Relaxed structures: Fm-3m SrF2(111) on P63/mmc GaS(0001)

3 cells of SrF2(111) on 4 of GaS(0001), with [11-2] along [11-20]; the film is strained by +1.2% and +1.2% in the plane and −1.0% along its normal. The learned potential PET-MAD placed the film on the substrate, for up to three pairs of terminations. DFT then relaxed up to 6 Å on each side of the interface, with the rest of the substrate held and the rest of the film rigid, and the same atoms of each slab alone.

The interface (36 F, 24 Ga, 24 S and 18 Sr atoms), relaxed in r2SCAN+rVV10:
102
Lattice="7.1568 0 0 -3.5784 6.198 0 0 0 56" pbc="T T F"
S 0 2.069 7.558
S 3.578 2.069 7.558
S -1.789 5.168 7.558
S 1.789 5.168 7.558
Ga 1.789 1.036 8.638
Ga 5.368 1.036 8.638
Ga 0 4.135 8.638
Ga 3.578 4.135 8.638
Ga 1.791 1.032 11.084
Ga 5.37 1.032 11.084
Ga 0.002 4.131 11.084
Ga 3.58 4.131 11.084
S 0 2.066 12.16
S 3.578 2.066 12.16
S -1.789 5.165 12.16
S 1.789 5.165 12.16
S 1.789 1.033 15.312
S 5.368 1.033 15.312
S 0 4.132 15.312
S 3.578 4.132 15.312
Ga 0 2.066 16.385
Ga 3.578 2.066 16.385
Ga -1.789 5.165 16.385
Ga 1.789 5.165 16.385
Ga 0 2.066 18.822
Ga 3.578 2.066 18.822
Ga -1.789 5.165 18.822
Ga 1.789 5.165 18.822
S 1.789 1.033 19.896
S 5.368 1.033 19.896
S 0 4.132 19.896
S 3.578 4.132 19.896
S 0 2.066 23.047
S 3.578 2.066 23.047
S -1.789 5.165 23.047
S 1.789 5.165 23.047
Ga 1.79 1.035 24.116
Ga 5.362 1.03 24.124
Ga 0.005 4.129 24.118
Ga 3.579 4.135 24.12
Ga 1.793 1.037 26.552
Ga 5.352 1.022 26.565
Ga 0.021 4.119 26.556
Ga 3.586 4.146 26.559
S -0.014 2.042 27.622
S 3.569 2.087 27.632
S -1.756 5.167 27.611
S 1.797 5.159 27.651
F 4.424 0.82 30.41
F 0.854 2.921 30.432
F -2.776 4.96 30.456
Sr -0.361 0.835 31.196
Sr 3.22 2.897 31.197
Sr -0.356 4.967 31.194
F 2.03 0.832 31.997
F -1.547 2.897 31.998
F 2.02 4.972 32.015
F -0.356 0.836 33.648
F 3.222 2.897 33.65
F -0.362 4.965 33.647
Sr 2.027 0.833 34.469
Sr -1.551 2.9 34.469
Sr 2.027 4.965 34.47
F 4.413 0.833 35.27
F 0.835 2.899 35.27
F -2.744 4.965 35.27
F 2.029 0.836 36.951
F -1.55 2.902 36.951
F 2.029 4.968 36.951
Sr 4.414 0.835 37.761
Sr 0.836 2.901 37.761
Sr -2.743 4.967 37.761
F -0.358 0.833 38.571
F 3.22 2.899 38.571
F -0.358 4.965 38.571
F 4.414 0.836 40.252
F 0.836 2.902 40.252
F -2.742 4.968 40.252
Sr -0.357 0.835 41.062
Sr 3.221 2.901 41.062
Sr -0.357 4.967 41.062
F 2.028 0.833 41.872
F -1.551 2.899 41.872
F 2.027 4.965 41.872
F -0.357 0.836 43.553
F 3.222 2.902 43.553
F -0.357 4.968 43.553
Sr 2.026 0.835 44.366
Sr -1.553 2.901 44.366
Sr 2.026 4.967 44.366
F 4.414 0.834 45.185
F 0.835 2.9 45.185
F -2.743 4.966 45.185
F 2.031 0.833 46.832
F -1.548 2.899 46.832
F 2.031 4.965 46.832
Sr 4.414 0.831 47.647
Sr 0.836 2.897 47.647
Sr -2.743 4.963 47.647
F -0.356 0.832 48.436
F 3.223 2.898 48.436
F -0.356 4.964 48.436

The strained slab of Fm-3m SrF2(111) alone (36 F and 18 Sr atoms), relaxed in r2SCAN+rVV10:
54
Lattice="7.1568 0 0 -3.5784 6.198 0 0 0 32" pbc="T T F"
F 4.418 0.834 6.974
F 0.839 2.9 6.974
F -2.739 4.966 6.974
Sr -0.355 0.832 7.763
Sr 3.223 2.898 7.763
Sr -0.355 4.964 7.763
F 2.03 0.831 8.581
F -1.549 2.897 8.581
F 2.03 4.963 8.581
F -0.355 0.832 10.225
F 3.223 2.898 10.225
F -0.355 4.964 10.225
Sr 2.029 0.831 11.048
Sr -1.55 2.897 11.048
Sr 2.029 4.963 11.048
F 4.414 0.83 11.861
F 0.836 2.896 11.861
F -2.743 4.962 11.861
F 2.03 0.833 13.542
F -1.549 2.899 13.542
F 2.03 4.965 13.542
Sr 4.415 0.832 14.352
Sr 0.837 2.898 14.352
Sr -2.742 4.964 14.352
F -0.357 0.83 15.162
F 3.221 2.896 15.162
F -0.357 4.962 15.162
F 4.415 0.833 16.843
F 0.837 2.899 16.843
F -2.741 4.965 16.843
Sr -0.356 0.832 17.653
Sr 3.222 2.898 17.653
Sr -0.356 4.964 17.653
F 2.028 0.83 18.462
F -1.55 2.896 18.462
F 2.028 4.962 18.462
F -0.356 0.833 20.143
F 3.223 2.899 20.143
F -0.356 4.965 20.143
Sr 2.026 0.833 20.956
Sr -1.552 2.899 20.956
Sr 2.026 4.965 20.956
F 4.414 0.832 21.775
F 0.836 2.898 21.775
F -2.742 4.964 21.775
F 2.031 0.83 23.423
F -1.547 2.896 23.423
F 2.032 4.962 23.423
Sr 4.415 0.829 24.238
Sr 0.837 2.895 24.238
Sr -2.742 4.961 24.238
F -0.355 0.829 25.026
F 3.223 2.895 25.026
F -0.355 4.961 25.026
